Relaxed point defects in Hf4Zr3N8 (C2/m)

Each is one defect in a periodic cell, named by the atoms that it adds and removes. Nearby atoms may have rearranged, and its site needn't be the most stable one. Unless it was free, the lattice is the bulk crystal's, which may come from another functional.

One Hf vacancy (Hf23N48Zr18), relaxed in r2SCAN:
89
Lattice="-4.5171 9.0587 4.5307 -4.5171 -9.0587 4.5307 9.0666 4.5294 4.5309" pbc="T T T"
N -0.008 0.006 2.159
Zr 0.045 2.274 2.181
Zr -2.272 -4.564 2.347
Zr 0.005 -2.265 2.265
N -2.26 -2.247 2.27
N -2.251 2.237 2.263
N 2.274 2.282 2.343
Hf -0.027 -4.564 4.531
N -2.129 -4.344 4.54
N 0.046 -2.331 4.533
Hf -2.22 -2.212 4.529
N -4.516 -2.148 4.544
Hf -4.525 0.018 4.547
N -2.343 0.034 4.524
N 2.373 0.008 4.542
Hf 4.539 0 4.531
N 4.532 2.165 4.522
Hf -2.253 2.265 4.531
Hf 6.806 2.271 4.534
N 0.016 2.352 4.51
N -2.164 4.496 4.537
Hf 0.019 4.512 4.514
N 2.186 4.52 4.488
Hf -2.286 6.742 4.532
N 0.01 6.677 4.518
Hf 2.283 6.768 4.535
N -4.523 2.177 4.552
Hf 2.283 2.272 4.563
N 6.864 4.493 4.551
Hf -2.26 -4.568 6.71
N -0.01 -4.538 6.687
N -4.536 0.007 6.727
N 4.529 -0.004 6.717
N -0.007 4.527 6.689
Zr -2.234 9.093 6.714
N 4.522 9.059 6.699
Zr 2.28 -4.529 6.796
Zr -4.512 -2.265 6.796
N -2.255 -2.289 6.789
Zr 0.004 -2.266 6.783
N -6.768 -2.241 6.803
N 2.288 -2.243 6.795
Zr -2.245 0.018 6.818
Hf 2.28 -0.004 6.808
N 2.293 2.233 6.81
N -2.255 2.293 6.799
Zr 0.033 2.264 6.789
Zr 4.545 2.271 6.814
Hf -2.251 4.519 6.803
Zr 2.28 4.529 6.796
Hf 6.811 4.54 6.79
N -2.247 6.776 6.792
Zr 0.015 6.788 6.778
N 2.268 6.825 6.782
Zr 4.528 6.795 6.803
Hf 2.28 9.063 6.784
N -4.487 -4.537 6.865
Zr 4.581 -2.25 6.879
Hf -6.763 0.039 6.882
N 0.038 0 6.893
Zr -4.551 2.255 6.881
N -4.499 4.523 6.903
N 4.568 4.531 6.903
N 0.031 9.063 6.875
N 2.186 -0.001 9.046
N -2.304 4.566 9.041
Hf 2.277 6.787 9.029
N 4.358 -2.399 9.058
Hf 2.23 -2.308 9.062
N -0.01 -2.179 9.056
N -6.895 -0.185 9.052
Hf -8.997 0.034 9.061
N -2.142 0.001 9.077
Hf 0.022 0 9.061
N 0.053 2.179 9.067
Hf -2.187 2.308 9.061
Hf 2.277 2.291 9.058
N -4.315 2.399 9.065
N 2.374 4.538 9.105
Hf -2.246 6.788 9.058
N 0.028 6.893 9.07
N 2.187 9.05 9.05
N 4.514 11.39 9.059
Zr -4.538 2.25 11.244
N 2.286 6.777 11.249
Zr 2.288 -0.018 11.305
N -2.245 2.243 11.328
Zr 0.039 2.266 11.34
N 0.053 4.538 11.436

One Zr vacancy (Hf24N48Zr17), relaxed in r2SCAN:
89
Lattice="-4.5171 9.0587 4.5307 -4.5171 -9.0587 4.5307 9.0666 4.5294 4.5309" pbc="T T T"
Hf 0 0 0
N -0.023 0.01 2.162
Zr -2.259 -4.529 2.265
N -2.258 -2.252 2.264
Zr 0.011 -2.267 2.273
Hf -2.26 -0.022 2.269
N -2.259 2.196 2.265
Zr -0.028 2.348 2.25
N 2.252 2.294 2.259
Zr 4.533 2.265 2.265
Hf -2.248 -6.788 4.537
Hf 0.019 -4.529 4.539
N 0.012 -2.356 4.534
Hf -2.251 -2.27 4.537
Hf 2.275 -2.265 4.531
Hf -4.517 0 4.531
N -2.348 0.003 4.505
N 2.354 0.002 4.517
Hf 4.53 0 4.523
N -4.513 2.19 4.529
N 4.536 2.173 4.53
Hf 2.269 2.273 4.52
Hf -2.271 2.352 4.494
N 0.001 2.369 4.52
Hf -0.029 4.529 4.491
N 2.208 4.53 4.542
Hf -2.269 6.705 4.493
N 0.001 6.689 4.518
Hf 2.275 6.794 4.531
N -4.514 6.87 4.53
N -2.148 -4.529 4.551
N 6.899 4.531 4.558
N -2.135 4.527 4.695
N 0.032 -4.528 6.708
N -4.538 -0.011 6.693
N 4.522 0.001 6.683
N 0.025 4.527 6.719
N 4.366 9.057 6.667
Hf -2.201 -4.528 6.827
Zr 2.285 -4.528 6.802
Zr -4.545 -2.346 6.778
N -2.254 -2.289 6.802
Zr 0.028 -2.258 6.802
Zr 4.538 -2.263 6.788
N -6.776 -2.196 6.796
N 2.287 -2.234 6.814
Zr -2.242 -0.001 6.799
Hf 2.251 0 6.751
N 2.276 2.239 6.801
N -6.777 2.252 6.798
Zr -4.506 2.266 6.799
N -2.243 2.29 6.791
Zr 0.016 2.265 6.796
Zr 4.538 2.263 6.793
Hf -2.219 4.529 6.841
Zr 2.274 4.53 6.793
N -2.254 6.764 6.778
Zr 0.005 6.788 6.79
N 2.286 6.819 6.79
Zr 4.577 6.875 6.814
Zr -2.253 9.058 6.79
Hf 2.233 9.057 6.765
N -4.333 -4.528 6.925
N 0.008 0.002 6.873
N -4.489 4.529 6.909
N 4.57 4.541 6.899
N 0.001 9.057 6.884
N 2.168 0.002 8.898
N -6.866 -0.001 9.034
N 2.181 9.059 9.041
N 4.546 -2.341 9.063
N 0.031 -2.16 9.074
Hf 2.302 -2.175 9.099
N -2.175 0 9.051
Hf 0.062 0 9.101
N 0.032 2.16 9.072
Hf 2.303 2.178 9.098
Hf -2.237 2.256 9.073
N 4.546 2.34 9.063
N -4.504 2.356 9.062
N -2.322 4.528 9.075
N 2.381 4.526 9.087
Hf 2.283 6.799 9.055
N 0.021 6.885 9.058
Hf 2.28 11.317 9.055
N -2.219 2.235 11.333
Zr 0.061 2.181 11.342
Hf 2.293 4.551 11.324
N 0.056 4.519 11.43

One N vacancy (Hf24N47Zr18), relaxed in r2SCAN:
89
Lattice="-4.5171 9.0587 4.5307 -4.5171 -9.0587 4.5307 9.0666 4.5294 4.5309" pbc="T T T"
Hf 0.002 0 0.03
Zr -2.267 -4.519 2.276
N -2.259 -2.239 2.271
N -2.257 2.237 2.268
N 2.273 2.3 2.27
Zr 4.528 2.267 2.273
Zr -0.001 2.354 2.255
Hf -2.258 -6.804 4.542
Hf 0.014 -4.536 4.544
N 0.012 -2.355 4.513
Hf -2.248 -2.254 4.521
N -4.523 -2.172 4.536
Hf -4.529 0 4.547
N -2.345 -0.001 4.488
N 2.364 -0.003 4.533
Hf 4.547 -0.002 4.545
N 4.538 2.17 4.533
Hf -2.248 2.252 4.522
Hf 2.271 2.254 4.523
Hf 6.808 2.272 4.542
N 0.013 2.354 4.509
Hf 0.01 4.536 4.541
N 2.187 4.53 4.51
N 6.88 4.53 4.545
N 0.016 6.702 4.529
Hf -2.258 6.804 4.544
N -2.16 -4.529 4.553
N -2.162 4.528 4.55
N 0.003 -4.518 6.7
N -4.534 0 6.699
N 4.511 -0.01 6.703
N 0.013 4.516 6.696
N 4.51 9.07 6.702
Hf -2.235 -4.532 6.8
Zr 2.291 -4.525 6.811
Zr -4.509 -2.259 6.799
N -2.247 -2.292 6.796
Zr 0.016 -2.251 6.796
Zr 4.54 -2.278 6.809
N -6.774 -2.239 6.797
N 2.28 -2.239 6.795
Hf -6.789 0 6.813
Zr -2.236 0 6.794
Hf 2.277 -0.004 6.799
N -6.774 2.238 6.799
Zr 0.005 2.247 6.79
N 2.272 2.237 6.796
Zr -4.503 2.258 6.8
N -2.25 2.293 6.798
Zr 4.55 2.252 6.801
Hf -2.238 4.533 6.796
Zr 2.286 4.528 6.791
Hf 6.682 4.528 6.775
Zr -4.514 6.706 6.787
N -2.249 6.76 6.801
Zr 0.002 6.796 6.798
N 2.28 6.82 6.8
Zr 4.556 6.806 6.802
Zr 6.798 9.049 6.804
Zr -2.141 9.058 6.778
Hf 2.279 9.06 6.801
N -4.485 -4.52 6.885
N 0.044 0 6.888
N -4.49 4.521 6.886
N 4.546 4.529 6.879
N 0.06 9.06 6.884
N -6.845 0.001 9.031
N 2.195 0.005 9.045
N -2.329 4.528 9.042
N 2.196 9.055 9.045
N 4.548 -2.353 9.06
Hf -2.239 -2.26 9.063
Hf 2.288 -2.269 9.07
N 0.018 -2.17 9.061
N -2.154 0.003 9.082
Hf 0.022 0.002 9.068
N 0.022 2.175 9.061
Hf -2.236 2.265 9.061
Hf 2.28 2.265 9.058
N -4.502 2.359 9.063
N 2.37 4.529 9.08
N 4.543 6.701 9.066
Hf -2.243 6.801 9.05
Hf 2.283 6.791 9.061
N 0.025 6.885 9.064
N 4.547 11.412 9.059
N -2.229 2.242 11.329
Zr 0.032 2.278 11.34
N 0.049 4.529 11.458
